Relaxed crystal structures

Ti2MoPd (P4/mmm), relaxed in r2SCAN:
{"group": "P4/mmm", "cell": {"a": 3.165, "c": 6.24}, "sites": [["Ti", "2g", 0, 0, 0.2381], ["Mo", "1c", 0.5, 0.5, 0], ["Pd", "1d", 0.5, 0.5, 0.5]]}

MoCr5 (Cmmm), relaxed in r2SCAN:
{"group": "Cmmm", "cell": {"a": 4.219, "b": 12.688, "c": 2.993}, "sites": [["Mo", "2a", 0, 0, 0], ["Cr", "2c", 0.5, 0, 0.5], ["Cr", "4i", 0, 0.3311, 0], ["Cr", "4j", 0, 0.1672, 0.5]]}

Mo11Cr5 (Pm), relaxed in r2SCAN:
{"group": "Pm", "cell": {"a": 6.179, "b": 6.19, "c": 6.186, "beta": 90.02}, "sites": [["Mo", "1a", 0, 0, 0], ["Mo", "1a", 0, 0, 0.5012], ["Mo", "1a", 0.4986, 0, 1.0001], ["Mo", "1b", 0.4979, 0.5, 0.5011], ["Mo", "1b", 0.4965, 0.5, 1], ["Mo", "2c", 0.2474, 0.2508, 0.2514], ["Mo", "2c", 0.749, 0.2507, 0.2513], ["Mo", "2c", 0.7495, 0.2507, 0.7504], ["Cr", "1a", 0.4977, 0, 0.5022], ["Cr", "1b", 0.9982, 0.5, 1.0003], ["Cr", "1b", 0.9998, 0.5, 0.5038], ["Cr", "2c", 0.2472, 0.2519, 0.7501]]}
